Relaxed point defects in GeAs2Se4 (R-3m)

Each is one defect in a periodic cell, named by the atoms that it adds and removes. Nearby atoms may have rearranged, and its site needn't be the most stable one. Unless it was free, the lattice is the bulk crystal's, which may come from another functional.

One interstitial H atom (As14Ge7HSe28, charge +1), relaxed in r2SCAN+rVV10:
50
Lattice="-9.5497 -3.3081 0 -7.6397 6.6162 0 -1.9099 -1.1027 -12.5643" pbc="T T T"
Ge -9.533 -1.239 -12.552
Ge -11.438 2.177 -12.52
Ge -9.565 5.442 -12.531
Se -9.57 -3.24 -10.97
Se -3.799 0.103 -10.976
Se -9.548 3.385 -10.975
Se -15.262 0.079 -10.904
Se -11.433 0.116 -10.896
Se -7.629 0.088 -10.924
Se -13.362 3.375 -10.941
As -5.749 0.887 -9.257
As -11.515 4.271 -9.304
As -7.65 -2.366 -9.165
As -9.493 0.966 -9.238
As -7.329 4.138 -9.23
As -11.5 -2.159 -9.086
As -13.206 1.036 -9.113
Se -5.744 -1.092 -7.815
Se -9.493 -1.012 -7.771
Se -7.467 2.223 -7.776
Se -11.412 2.328 -7.782
Se -13.238 -0.98 -7.716
Se -1.935 -0.92 -7.696
Se -15.219 2.239 -7.739
H -2.918 -0.438 -6.661
Se -9.592 -3.24 -4.86
Se -11.522 0.078 -4.81
Se -7.719 0.086 -4.824
Se -3.91 0.088 -4.77
Se -13.454 3.348 -4.824
Se -5.808 3.342 -4.79
Se -9.627 3.353 -4.805
As -7.707 -2.335 -3.507
As -11.505 -2.314 -3.443
As -13.405 1.002 -3.397
As -9.622 0.997 -3.409
As -5.833 1.046 -3.41
As -11.497 4.258 -3.356
As -7.704 4.255 -3.399
Se -11.486 2.308 -1.65
Se -7.645 2.319 -1.665
Se -3.817 2.293 -1.653
Se -9.584 5.61 -1.661
Se -9.573 -0.994 -1.625
Se -5.744 -1.015 -1.6
Se -15.314 2.301 -1.641
Ge -11.44 -0.119 -0.088
Ge -3.816 -0.071 -0.056
Ge -13.447 3.276 -0.071
Ge -5.74 3.287 -0.062

One interstitial H atom (As14Ge7HSe28, charge -1), loosely relaxed in r2SCAN+rVV10:
50
Lattice="-9.5497 -3.3081 0 -7.6397 6.6162 0 -1.9099 -1.1027 -12.5643" pbc="T T T"
Ge -7.705 2.221 -12.475
Se -9.485 -3.235 -11.015
Se -15.222 0.099 -11.003
Se -11.408 0.08 -11.008
Se -7.614 0.093 -11.021
Se -3.783 0.056 -11.036
Se -13.313 3.426 -10.974
Se -9.515 3.412 -10.994
As -7.47 -2.327 -9.365
As -11.255 -2.273 -9.291
As -9.628 0.951 -9.262
As -7.467 4.344 -9.314
As -13.227 0.983 -9.154
As -5.713 1.165 -9.198
H -11.397 4.448 -9.139
Se -9.564 -1.076 -7.868
Se -15.12 2.31 -7.878
Se -7.516 2.339 -7.866
Se -13.373 -1.056 -7.817
Se -5.972 -0.815 -7.673
Se -9.164 5.766 -7.705
Se -11.37 1.843 -7.635
As -11.4 4.502 -7.638
Se -7.705 0.059 -4.867
Se -3.865 0.159 -4.875
Se -9.575 3.394 -4.869
Se -5.768 3.397 -4.863
Se -9.507 -3.272 -4.83
Se -11.472 -0.017 -4.792
Se -13.353 3.327 -4.846
As -5.738 1.037 -3.542
As -7.641 4.478 -3.524
As -7.599 -2.359 -3.382
As -11.57 -2.168 -3.38
As -13.385 0.999 -3.396
As -9.489 0.952 -3.387
As -11.432 4.243 -3.448
Se -9.52 -1.017 -1.716
Se -5.712 -1.007 -1.697
Se -15.236 2.289 -1.724
Se -11.434 2.319 -1.726
Se -3.779 2.263 -1.743
Se -7.645 2.296 -1.646
Se -9.531 5.576 -1.645
Ge -7.558 0.028 -0.126
Ge -9.461 3.309 -0.141
Ge -11.425 -0.148 -0.002
Ge -3.782 -0.043 -0.007
Ge -13.245 3.358 -0.043
Ge -7.622 6.533 -0.016

One interstitial O atom (As14Ge7OSe28, charge -2), loosely relaxed in r2SCAN+rVV10:
50
Lattice="-9.5497 -3.3081 0 -7.6397 6.6162 0 -1.9099 -1.1027 -12.5643" pbc="T T T"
Ge -13.324 -1.009 -12.512
Ge -15.441 2.11 -12.506
Ge -9.795 5.104 -12.382
Ge -5.406 -1.492 -12.32
Ge -11.415 2.122 -12.313
Se -15.262 0.036 -10.914
Se -3.859 0.032 -10.923
Se -9.359 3.14 -10.781
Se -9.613 -3.396 -10.71
Se -11.492 -0.174 -10.707
Se -7.652 -0.131 -10.709
Se -13.504 3.195 -10.707
As -7.685 -2.5 -9.187
As -5.83 0.834 -9.196
As -7.627 4.32 -9.16
As -11.471 -2.184 -8.993
As -9.345 0.863 -8.989
As -11.396 4.296 -9.017
As -13.284 0.97 -8.892
Se -5.654 -1.15 -7.746
Se -7.578 2.03 -7.66
Se -9.522 5.329 -7.686
Se -9.591 -1.149 -7.572
Se -15.238 2.114 -7.631
Se -11.494 2.276 -7.608
Se -13.277 -1.091 -7.533
Se -9.512 -3.396 -5.226
Se -3.935 -0.018 -5.109
Se -9.537 3.366 -4.863
Se -11.537 0.65 -4.849
Se -5.685 3.396 -4.807
Se -13.505 3.593 -4.83
Se -7.785 0.141 -4.732
As -11.438 -2.273 -4.149
As -7.752 4.613 -3.686
As -11.494 4.622 -3.644
As -7.471 -1.909 -3.369
As -9.676 1.186 -3.316
As -5.799 1.443 -3.296
As -13.314 1.176 -3.225
Se -1.864 -0.504 -2.361
Se -3.725 2.34 -1.874
Se -5.781 -1.014 -1.733
Se -9.628 -0.912 -1.642
Se -7.619 2.34 -1.616
Se -15.356 2.142 -1.456
Se -11.456 2.385 -1.489
Ge -7.737 0.048 -0.294
Ge -5.551 3.304 -0.018
O -9.564 5.09 -0.012

One interstitial O atom (As14Ge7OSe28), loosely relaxed in r2SCAN+rVV10:
50
Lattice="-9.5497 -3.3081 0 -7.6397 6.6162 0 -1.9099 -1.1027 -12.5643" pbc="T T T"
Ge -9.607 -1.253 -12.541
Ge -13.336 -1.188 -12.539
Ge -15.345 2.163 -12.421
Se -9.551 -3.262 -10.951
Se -11.431 0.034 -11.019
Se -15.275 0.054 -10.975
Se -13.332 3.407 -10.956
Se -7.599 0.039 -10.896
Se -3.814 0.052 -10.936
Se -9.523 3.339 -10.924
As -5.652 0.801 -9.377
As -7.472 -2.324 -9.265
As -7.579 4.196 -9.284
As -9.373 1.002 -9.194
As -13.339 1.161 -9.104
As -11.231 4.208 -9.12
As -11.488 -1.969 -8.759
Se -5.686 -1.063 -7.817
Se -15.168 2.254 -7.785
Se -7.709 2.285 -7.752
Se -9.435 -0.972 -7.698
Se -11.452 2.219 -7.747
Se -13.343 -0.814 -7.648
Se -9.375 4.975 -7.461
O -2.211 0.108 -7.431
Se -9.624 -3.253 -4.889
Se -5.828 3.321 -4.866
Se -13.447 3.377 -4.872
Se -7.673 -0.009 -4.814
Se -3.861 -0.024 -4.808
Se -11.538 0.099 -4.848
Se -9.604 3.227 -4.733
As -7.69 -2.206 -3.584
As -1.937 0.904 -3.473
As -13.434 0.969 -3.526
As -7.625 4.2 -3.388
As -5.731 0.883 -3.348
As -9.712 1.087 -3.343
As -11.543 4.277 -3.335
Se -5.718 -1.068 -1.69
Se -11.464 2.226 -1.678
Se -7.645 2.263 -1.681
Se -3.853 2.278 -1.692
Se -9.581 5.596 -1.69
Se -9.579 -1.08 -1.561
Se -15.307 2.248 -1.596
Ge -5.669 3.326 -0.154
Ge -3.772 -0.035 -0.066
Ge -17.139 3.247 -0.105
Ge -9.542 3.161 -0.014

One interstitial Li atom (As32Ge16LiSe64, charge +1), relaxed in r2SCAN+rVV10:
113
Lattice="-15.2795 0 0 -7.6397 -13.2324 0 -7.6397 4.4108 12.5643" pbc="T T T"
Ge -11.46 -13.225 0.008
Ge -13.366 -9.917 0.001
Ge -9.553 -9.917 0
Ge -15.272 -6.615 0.001
Ge -11.459 -6.615 0.001
Ge -7.647 -6.616 -0.001
Ge -3.819 -6.616 0.001
Ge -17.184 -3.31 0.009
Ge -13.366 -3.315 0
Ge -9.553 -3.315 -0.001
Ge -5.734 -3.31 0.007
Ge -7.639 0 0.001
Ge 0.001 0.001 0
Se -21.011 -12.135 1.617
Se -17.184 -12.134 1.616
Se -13.371 -12.134 1.641
Se -9.546 -12.134 1.642
Se -19.097 -8.819 1.616
Se -15.279 -8.825 1.637
Se -11.459 -8.827 1.642
Se -7.639 -8.825 1.636
Se -17.188 -5.52 1.642
Se -13.369 -5.517 1.643
Se -9.548 -5.517 1.643
Se -5.729 -5.52 1.643
Se -15.278 -2.207 1.64
Se -11.459 -2.209 1.636
Se -7.64 -2.207 1.64
Se -3.819 -2.21 1.64
As -19.093 -11.02 3.26
As -22.939 -11.04 3.396
As -15.24 -11.039 3.397
As -11.451 -11.02 3.417
As -20.999 -7.674 3.391
As -17.182 -7.676 3.394
As -13.356 -7.71 3.401
As -9.544 -7.71 3.401
As -19.089 -4.398 3.416
As -15.27 -4.404 3.416
As -11.45 -4.406 3.4
As -7.631 -4.403 3.416
As -17.186 -1.102 3.414
As -13.394 -1.113 3.393
As -9.505 -1.114 3.391
As -5.714 -1.1 3.414
Se -21.005 -9.917 4.75
Se -11.45 0.004 4.743
Se -24.819 -9.924 4.795
Se -17.177 -9.918 4.752
Se -13.361 -9.923 4.796
Se -22.905 -6.606 4.794
Se -19.091 -6.601 4.798
Se -15.274 -6.606 4.795
Se -11.45 -6.608 4.797
Se -20.995 -3.299 4.805
Se -17.185 -3.299 4.806
Se -13.363 -3.298 4.797
Se -9.536 -3.297 4.796
Se -19.089 0 4.804
Se -15.279 0.002 4.798
Se -7.623 0.002 4.797
Li -19.094 -11.022 6.28
Se -22.935 -8.823 7.767
Se -19.108 -8.824 7.822
Se -15.279 -8.823 7.766
Se -11.469 -8.821 7.76
Se -21.022 -5.524 7.769
Se -17.195 -5.523 7.767
Se -13.373 -5.522 7.759
Se -9.563 -5.522 7.76
Se -19.109 -2.213 7.768
Se -15.285 -2.215 7.769
Se -11.467 -2.22 7.767
Se -7.653 -2.215 7.771
Se -17.197 1.102 7.768
Se -13.38 1.098 7.811
Se -9.553 1.097 7.815
Se -5.739 1.103 7.77
As -22.928 -4.418 9.149
As -15.289 -4.417 9.149
As -11.47 -4.423 9.148
As -19.107 2.199 9.148
As -24.845 -7.721 9.15
As -21.054 -7.707 9.173
As -17.165 -7.708 9.172
As -13.372 -7.72 9.151
As -19.109 -4.415 9.164
As -21.015 -1.111 9.164
As -17.203 -1.111 9.163
As -13.377 -1.144 9.169
As -9.56 -1.148 9.174
As -15.317 2.217 9.166
As -7.62 2.219 9.168
As -11.465 2.198 9.304
Se -26.739 -6.61 10.925
Se -22.919 -6.614 10.925
Se -19.1 -6.612 10.928
Se -15.28 -6.614 10.925
Se -24.83 -3.3 10.922
Se -21.01 -3.303 10.922
Se -17.189 -3.303 10.922
Se -13.37 -3.301 10.922
Se -22.919 0.004 10.928
Se -19.1 0.006 10.922
Se -15.279 0.005 10.927
Se -11.461 -0.001 10.948
Se -21.012 3.313 10.922
Se -17.187 3.313 10.923
Se -13.374 3.313 10.949
Se -9.547 3.314 10.948
Ge -24.824 -5.511 12.557
Ge -13.374 -5.51 12.555
Ge -19.098 4.404 12.556

One interstitial Ag atom (AgAs14Ge7Se28, charge +1), relaxed in r2SCAN+rVV10:
50
Lattice="-9.5497 -3.3081 0 -7.6397 6.6162 0 -1.9099 -1.1027 -12.5643" pbc="T T T"
Ge -5.749 -1.175 -12.533
Se -9.543 -3.175 -10.991
Se -15.247 0.108 -10.982
Se -11.453 0.126 -10.977
Se -7.636 0.128 -10.985
Se -3.795 0.114 -11.023
Se -13.392 3.445 -10.985
Se -9.552 3.43 -10.999
As -13.321 0.834 -9.482
As -11.365 -2.331 -9.321
As -5.727 0.997 -9.287
As -11.403 4.366 -9.162
As -7.574 4.361 -9.219
As -7.638 -2.24 -9.136
As -9.478 1.098 -9.103
Se -13.326 -1.028 -7.904
Se -9.51 5.623 -7.852
Se -9.488 -0.951 -7.779
Se -5.692 -0.987 -7.802
Se -7.538 2.318 -7.817
Se -15.48 2.422 -7.718
Se -11.231 2.418 -7.712
Ag -13.383 1.29 -6.42
Se -7.702 0.122 -4.869
Se -3.869 0.112 -4.876
Se -13.427 3.521 -4.866
Se -9.63 -3.245 -4.813
Se -11.494 0.059 -4.788
Se -9.596 3.429 -4.834
Se -5.806 3.364 -4.79
As -9.553 1.033 -3.49
As -5.761 1.051 -3.522
As -11.491 4.325 -3.478
As -11.496 -2.34 -3.416
As -7.695 -2.315 -3.411
As -7.7 4.358 -3.385
As -13.367 0.963 -3.238
Se -9.544 -0.968 -1.68
Se -15.278 2.346 -1.695
Se -11.49 2.345 -1.694
Se -3.821 2.327 -1.661
Se -9.556 5.634 -1.667
Se -5.755 -0.987 -1.65
Se -7.663 2.341 -1.636
Ge -7.622 -0.06 -0.148
Ge -11.422 -0.041 -0.077
Ge -13.331 3.338 -0.105
Ge -9.545 3.332 -0.007
Ge -5.784 3.254 -0.023
Ge -7.64 6.582 -0.012

One interstitial Ag atom (AgAs14Ge7Se28, charge -1), loosely relaxed in r2SCAN+rVV10:
50
Lattice="-9.5497 -3.3081 0 -7.6397 6.6162 0 -1.9099 -1.1027 -12.5643" pbc="T T T"
Ge -7.769 2.184 -12.537
Se -7.681 0.013 -11.114
Se -11.495 0.063 -11.079
Se -13.321 3.356 -11.091
Se -9.56 -3.26 -10.997
Se -15.346 0.115 -11.045
Se -3.857 0.101 -11.019
Se -9.596 3.35 -10.975
As -11.328 -2.326 -9.465
As -7.632 4.317 -9.382
As -9.585 0.895 -9.269
As -7.575 -2.341 -9.224
As -5.815 1.236 -9.198
As -13.287 0.969 -9.134
As -11.491 4.619 -8.805
Se -9.367 -1.214 -7.918
Se -13.562 -1.075 -7.863
Se -1.907 -0.903 -7.857
Se -7.675 2.263 -7.876
Se -5.723 -0.867 -7.759
Se -15.247 2.279 -7.828
Se -11.383 1.211 -7.582
Ag -11.631 3.58 -6.531
Se -7.754 0.028 -4.85
Se -5.811 3.422 -4.853
Se -9.673 -3.303 -4.824
Se -3.928 0.08 -4.834
Se -9.594 3.309 -4.823
Se -11.555 -0.021 -4.742
Se -13.462 3.295 -4.742
As -5.802 1.057 -3.488
As -7.62 4.514 -3.456
As -9.558 1.054 -3.407
As -11.624 -2.201 -3.332
As -7.78 -2.226 -3.288
As -13.45 1.004 -3.349
As -11.538 4.327 -3.347
Se -5.786 -1.055 -1.754
Se -9.618 -1.079 -1.694
Se -7.697 2.223 -1.691
Se -3.869 2.223 -1.687
Se -15.333 2.284 -1.704
Se -11.517 2.299 -1.705
Se -9.589 5.558 -1.648
Ge -7.644 0.103 -0.124
Ge -9.576 3.311 -0.057
Ge -11.507 -0.125 -0.011
Ge -3.855 -0.07 -0.025
Ge -13.265 3.34 -0.011
Ge -7.682 6.539 -0.028

One interstitial Ag atom (AgAs14Ge7Se28, atomic moments summing to 0.6 μB), loosely relaxed in r2SCAN+rVV10:
50
Lattice="-9.5497 -3.3081 0 -7.6397 6.6162 0 -1.9099 -1.1027 -12.5643" pbc="T T T"
Se -3.839 0.1 -11.101
Se -9.498 3.282 -11.125
Se -9.526 -3.331 -11.02
Se -15.27 -0.057 -10.965
Se -11.42 0.005 -11.041
Se -7.653 -0.026 -10.966
Se -13.321 3.39 -10.931
As -7.43 -2.264 -9.396
As -5.612 1.291 -9.42
Ag -10.97 4.734 -9.441
As -9.33 1.095 -9.281
As -11.209 -2.086 -9.187
As -13.289 1.065 -9.223
As -17.079 1.222 -9.129
Se -13.34 -1.106 -7.895
Se -15.183 2.156 -7.874
Se -7.593 2.211 -7.855
Se -9.509 -0.977 -7.846
Se -6.019 -1.147 -7.675
Se -9.121 5.78 -7.701
Se -11.588 1.845 -7.575
As -11.714 4.203 -7.067
Se -7.702 -0.043 -4.861
Se -3.87 0.096 -4.864
Se -5.767 3.319 -4.892
Se -9.557 -3.327 -4.829
Se -11.516 -0.024 -4.831
Se -13.483 3.273 -4.768
Se -9.593 3.276 -4.837
As -5.65 1.174 -3.563
As -9.516 1.119 -3.475
As -7.569 4.512 -3.505
As -7.648 -2.169 -3.375
As -11.498 -2.093 -3.351
As -13.301 1.167 -3.41
As -11.425 4.384 -3.327
Se -11.475 2.281 -1.771
Se -9.576 -1.09 -1.689
Se -5.735 -1.146 -1.672
Se -15.295 2.2 -1.677
Se -3.806 2.163 -1.72
Se -9.569 5.508 -1.678
Se -7.666 2.196 -1.644
Ge -3.709 0.05 -0.105
Ge -7.634 0.061 -0.061
Ge -17.077 3.302 -0.079
Ge -9.399 3.327 -0.083
Ge -5.734 3.342 -0.12
Ge -13.259 3.459 -0.058
Ge -11.381 0.023 -0.04

One interstitial B atom (As14BGe7Se28, charge +3), relaxed in r2SCAN+rVV10:
50
Lattice="-9.5497 -3.3081 0 -7.6397 6.6162 0 -1.9099 -1.1027 -12.5643" pbc="T T T"
Ge -9.541 -1.184 -12.498
Ge -13.437 -0.998 -12.542
Ge -11.567 2.138 -12.482
Se -13.306 3.354 -10.973
Se -9.495 -3.218 -10.868
Se -15.204 -0.023 -10.868
Se -11.441 0.025 -10.867
Se -7.624 0.066 -10.877
Se -9.538 3.324 -10.95
Se -3.762 -0.005 -10.772
As -11.416 -2.389 -9.278
As -9.3 0.848 -9.251
As -5.603 1.414 -9.257
As -11.534 4.482 -9.298
As -7.908 4.283 -9.245
As -7.638 -2.245 -9.109
As -13.143 1.007 -9.063
Se -7.573 2.31 -7.829
Se -9.477 5.476 -7.794
Se -5.611 -1.306 -7.658
Se -9.344 -1.073 -7.742
Se -13.283 -1.007 -7.731
Se -14.986 2.418 -7.555
Se -11.609 2.351 -7.567
B -13.262 3.379 -6.905
Se -3.787 0.032 -4.961
Se -9.547 3.327 -4.914
Se -13.363 3.379 -4.867
Se -9.611 -3.206 -4.843
Se -11.542 -0.103 -4.784
Se -7.771 0.084 -4.818
Se -5.815 3.227 -4.783
As -11.447 4.501 -3.746
As -11.515 -2.322 -3.464
As -7.92 -2.103 -3.403
As -9.673 0.986 -3.413
As -5.95 1.161 -3.356
As -7.775 4.293 -3.42
As -13.432 0.814 -3.337
Se -9.519 -1.051 -1.72
Se -7.631 2.267 -1.717
Se -3.825 2.273 -1.679
Se -15.298 2.266 -1.626
Se -9.522 5.497 -1.563
Se -5.693 -1.093 -1.543
Se -11.506 2.202 -1.519
Ge -13.43 3.331 -0.209
Ge -3.807 -0.179 -0.061
Ge -7.652 6.521 -0.055
Ge -5.746 3.333 -0.049

One interstitial B atom (As14BGe7Se28, charge +1), loosely relaxed in r2SCAN+rVV10:
50
Lattice="-9.5497 -3.3081 0 -7.6397 6.6162 0 -1.9099 -1.1027 -12.5643" pbc="T T T"
Ge -13.343 -1.144 -12.515
Ge -5.842 -1.132 -12.536
Se -7.696 0.135 -11.268
Se -11.442 -0.001 -11.031
Se -9.589 3.34 -10.961
Se -15.25 -0.068 -10.95
Se -3.809 0.031 -10.767
Se -9.284 -3.214 -10.747
Se -13.544 3.428 -10.742
B -15.222 3.526 -9.505
As -13.401 0.761 -9.381
As -11.287 -2.414 -9.248
As -11.381 4.206 -9.227
As -7.626 4.234 -9.077
As -5.436 0.864 -8.917
As -9.546 1.149 -8.751
As -7.534 -1.157 -8.744
Se -15.213 2.18 -7.975
Se -9.413 5.549 -7.792
Se -13.231 -1.138 -7.743
Se -11.436 2.221 -7.711
Se -7.713 2.319 -7.516
Se -5.418 -1.117 -7.426
Se -9.62 -0.956 -7.424
Se -11.584 -0.061 -4.864
Se -7.667 -0.009 -4.866
Se -13.415 3.3 -4.861
Se -5.775 3.298 -4.9
Se -9.63 3.45 -4.926
Se -9.564 -3.31 -4.836
Se -3.87 -0.007 -4.801
As -9.573 0.817 -3.468
As -13.41 0.873 -3.491
As -5.772 0.973 -3.506
As -11.486 4.328 -3.541
As -7.774 4.359 -3.53
As -7.614 -2.38 -3.404
As -11.407 -2.353 -3.328
Se -9.57 -1.038 -1.796
Se -7.735 2.226 -1.696
Se -3.837 2.239 -1.7
Se -9.478 5.561 -1.665
Se -5.719 -1.079 -1.64
Se -11.486 2.187 -1.646
Se -15.283 2.299 -1.633
Ge -5.777 3.144 -0.276
Ge -13.314 3.155 -0.151
Ge -7.551 -0.033 -0.056
Ge -9.575 3.112 -0.088
Ge -7.637 6.451 -0.01

One interstitial B atom (As14BGe7Se28, charge +2, atomic moments summing to 0.6 μB), loosely relaxed in r2SCAN+rVV10:
50
Lattice="-9.5497 -3.3081 0 -7.6397 6.6162 0 -1.9099 -1.1027 -12.5643" pbc="T T T"
Ge -13.327 -1.155 -12.498
Ge -9.467 -1.113 -12.535
Ge -5.745 -1.095 -12.494
Se -11.428 -0.074 -11.02
Se -7.618 0.038 -11.039
Se -3.813 0.001 -10.886
Se -9.527 3.243 -10.854
Se -15.22 -0.104 -10.844
Se -9.321 -3.332 -10.667
Se -13.551 3.363 -10.731
B -15.229 3.454 -9.551
As -5.422 1.21 -9.346
As -13.281 0.909 -9.161
As -9.526 1.377 -9.171
As -11.603 4.345 -9.076
As -11.167 -2.405 -9.027
As -7.635 4.252 -9.033
As -7.616 -1.262 -8.745
Se -15.153 2.184 -7.926
Se -11.422 2.183 -7.767
Se -13.297 -1.108 -7.74
Se -7.718 2.211 -7.69
Se -9.473 5.446 -7.696
Se -9.662 -1.155 -7.457
Se -5.484 -1.121 -7.511
Se -7.719 -0.054 -4.893
Se -11.523 0.012 -4.887
Se -13.444 3.239 -4.857
Se -5.727 3.204 -4.884
Se -9.613 3.299 -4.881
Se -9.564 -3.432 -4.842
Se -3.891 -0.028 -4.8
As -9.6 1.06 -3.637
As -7.687 -2.269 -3.507
As -13.348 0.98 -3.501
As -5.677 1.084 -3.476
As -11.581 4.339 -3.476
As -7.699 4.394 -3.51
As -11.513 -2.298 -3.255
Se -9.58 -1.154 -1.694
Se -5.724 -1.182 -1.652
Se -3.826 2.145 -1.732
Se -15.28 2.192 -1.653
Se -11.477 2.191 -1.671
Se -9.51 5.538 -1.737
Se -7.695 2.169 -1.534
Ge -9.536 -3.309 -0.334
Ge -13.319 3.287 -0.29
Ge -9.527 3.09 -0.001
Ge -5.829 3.287 -0.031

One interstitial Zn atom (As14Ge7Se28Zn, charge +2), loosely relaxed in r2SCAN+rVV10:
50
Lattice="-9.5497 -3.3081 0 -7.6397 6.6162 0 -1.9099 -1.1027 -12.5643" pbc="T T T"
Ge -13.39 -1.09 -12.555
Ge -5.652 -1.178 -12.545
Se -13.354 3.308 -10.988
Se -9.543 -3.3 -10.932
Se -15.261 -0.008 -10.909
Se -11.447 -0.012 -10.946
Se -7.626 0.002 -10.925
Se -3.805 0.02 -10.922
Se -9.552 3.299 -10.924
As -9.319 0.914 -9.314
As -5.669 1.358 -9.331
As -7.856 4.312 -9.333
As -7.625 -2.275 -9.234
As -11.415 -2.232 -9.217
As -13.264 1.068 -9.213
As -11.476 4.474 -9.22
Se -7.596 2.227 -7.864
Se -9.435 -1.124 -7.813
Se -5.675 -1.084 -7.786
Se -13.304 -1.027 -7.811
Se -15.226 2.226 -7.805
Se -11.406 2.235 -7.792
Se -9.533 5.513 -7.819
Zn -13.319 3.316 -6.773
Se -9.604 -3.299 -4.788
Se -11.518 -0.044 -4.785
Se -7.728 0.012 -4.798
Se -3.85 0.004 -4.804
Se -9.591 3.321 -4.798
Se -5.777 3.267 -4.8
Se -13.43 3.298 -4.435
As -11.505 -2.234 -3.412
As -9.605 1.129 -3.421
As -5.811 1.111 -3.41
As -7.644 4.414 -3.41
As -7.82 -2.098 -3.286
As -13.385 0.901 -3.29
As -11.405 4.488 -3.348
Se -9.577 -1.067 -1.617
Se -5.723 -1.089 -1.599
Se -15.301 2.211 -1.619
Se -11.467 2.22 -1.603
Se -7.631 2.211 -1.637
Se -3.828 2.188 -1.624
Se -9.53 5.524 -1.589
Ge -5.75 3.318 -0.068
Ge -13.377 3.392 -0.084
Ge -9.532 -3.298 -0.006
Ge -7.648 -0.007 -0.019
Ge -9.593 3.231 -0.046

One interstitial Zn atom (As14Ge7Se28Zn), relaxed in r2SCAN+rVV10:
50
Lattice="-9.5497 -3.3081 0 -7.6397 6.6162 0 -1.9099 -1.1027 -12.5643" pbc="T T T"
Ge -5.745 -1.083 -12.52
Se -15.272 0.123 -11.023
Se -11.5 0.073 -10.995
Se -7.647 0.07 -11.011
Se -3.873 0.06 -11.028
Se -13.388 3.402 -10.997
Se -9.63 -3.198 -10.929
Se -9.624 3.423 -10.94
Zn -17.182 1.126 -9.954
As -7.492 -2.266 -9.258
As -11.344 4.343 -9.289
As -11.462 -2.152 -9.195
As -13.319 1.03 -9.223
As -5.878 1.031 -9.175
As -9.534 0.989 -9.088
Se -9.656 -1.066 -7.765
Se -13.381 -0.963 -7.806
Se -5.827 -1.009 -7.832
Se -11.373 2.282 -7.842
Se -14.891 2.497 -7.653
Se -2.237 -0.833 -7.627
Se -7.654 1.853 -7.569
As -7.647 4.514 -7.585
Se -11.555 0.046 -4.879
Se -5.825 3.418 -4.857
Se -9.648 -3.244 -4.831
Se -7.763 -0.041 -4.813
Se -3.949 0.041 -4.841
Se -9.669 3.335 -4.835
Se -13.456 3.398 -4.796
As -11.521 -2.296 -3.522
As -9.632 0.986 -3.531
As -13.523 1.061 -3.473
As -5.752 0.965 -3.383
As -11.495 4.289 -3.419
As -7.672 4.396 -3.402
As -7.671 -2.236 -3.345
Se -9.597 -1.05 -1.68
Se -5.807 -0.994 -1.71
Se -15.324 2.238 -1.699
Se -11.517 2.297 -1.653
Se -7.696 2.277 -1.665
Se -3.912 2.296 -1.691
Se -9.585 5.588 -1.689
Ge -9.582 3.253 -0.163
Ge -11.438 -0.076 -0.086
Ge -7.702 -0.011 -0.088
Ge -5.726 3.249 -0.134
Ge -0.092 -0.007 -0.045
Ge -13.336 3.273 -0.026

One interstitial Zn atom (As14Ge7Se28Zn, charge +1, atomic moments summing to 0.7 μB), relaxed in r2SCAN+rVV10:
50
Lattice="-9.5497 -3.3081 0 -7.6397 6.6162 0 -1.9099 -1.1027 -12.5643" pbc="T T T"
Ge -5.732 -1.065 -12.539
Se -3.888 0.06 -11.062
Se -15.265 0.142 -11.007
Se -11.52 0.103 -11.009
Se -7.644 0.062 -11.012
Se -13.372 3.438 -10.971
Se -9.63 -3.203 -10.938
Se -9.618 3.415 -10.939
Zn -17.19 1.135 -9.935
As -7.513 -2.3 -9.291
As -13.341 0.993 -9.282
As -11.361 4.308 -9.29
As -5.9 0.985 -9.21
As -11.476 -2.132 -9.138
As -9.524 1.015 -9.036
Se -5.836 -1.048 -7.851
Se -9.67 -1.053 -7.752
Se -13.378 -0.965 -7.826
Se -11.37 2.304 -7.834
Se -14.941 2.482 -7.655
Se -2.245 -0.767 -7.604
Se -7.62 1.85 -7.579
As -7.659 4.538 -7.555
Se -3.981 0.044 -4.858
Se -11.554 0.059 -4.873
Se -5.83 3.446 -4.888
Se -9.671 -3.257 -4.818
Se -7.758 -0.053 -4.821
Se -13.406 3.363 -4.79
Se -9.616 3.378 -4.839
As -11.552 -2.319 -3.505
As -9.615 0.944 -3.517
As -13.484 1.085 -3.488
As -7.683 4.393 -3.473
As -5.77 0.97 -3.429
As -11.462 4.276 -3.394
As -7.655 -2.26 -3.31
Se -9.584 -1.055 -1.699
Se -5.804 -0.993 -1.722
Se -11.501 2.3 -1.668
Se -3.925 2.277 -1.665
Se -9.586 5.616 -1.676
Se -15.282 2.282 -1.648
Se -7.707 2.29 -1.632
Ge -11.46 -0.086 -0.068
Ge -7.702 -0.029 -0.115
Ge -9.58 3.247 -0.146
Ge -5.74 3.227 -0.129
Ge -13.331 3.276 -0.054
Ge -0.07 -0.019 -0.023

One interstitial C atom (As14CGe7Se28, charge +2), loosely relaxed in r2SCAN+rVV10:
50
Lattice="-9.5497 -3.3081 0 -7.6397 6.6162 0 -1.9099 -1.1027 -12.5643" pbc="T T T"
Ge -9.517 5.457 -12.555
Ge -13.471 -1.194 -12.533
Ge -15.258 2.13 -12.523
Se -9.498 -3.225 -11.019
Se -15.215 0.029 -10.957
Se -3.816 0.099 -10.987
Se -13.349 3.42 -10.971
Se -11.423 0.08 -10.942
Se -7.655 0.127 -10.906
Se -9.543 3.411 -10.88
As -11.405 -2.376 -9.271
As -9.444 0.82 -9.313
As -13.245 0.88 -9.328
As -7.777 4.158 -9.262
As -7.529 -2.24 -9.165
As -5.669 1.05 -9.1
As -11.509 4.448 -9.128
Se -13.283 -1.073 -7.847
Se -9.494 -1.105 -7.848
Se -7.547 2.245 -7.794
Se -9.494 5.549 -7.799
Se -5.686 -1.163 -7.651
Se -14.981 2.472 -7.58
Se -11.644 2.476 -7.595
C -13.313 3.222 -6.854
Se -9.676 -3.166 -4.89
Se -11.551 0.062 -4.875
Se -3.871 0.07 -4.885
Se -13.384 3.223 -4.908
Se -7.718 0.069 -4.849
Se -9.529 3.342 -4.835
Se -5.76 3.314 -4.804
As -11.552 -2.257 -3.55
As -9.65 1.043 -3.482
As -7.957 -2.173 -3.439
As -5.775 0.945 -3.439
As -13.431 0.966 -3.417
As -11.336 4.3 -3.436
As -7.586 4.25 -3.381
Se -9.52 -1.036 -1.734
Se -5.739 -1.027 -1.651
Se -11.446 2.313 -1.707
Se -7.648 2.325 -1.686
Se -9.589 5.595 -1.688
Se -15.282 2.306 -1.649
Se -3.839 2.303 -1.618
Ge -7.594 -0.133 -0.077
Ge -3.814 -0.091 -0.086
Ge -9.615 3.274 -0.135
Ge -5.754 3.35 -0.12
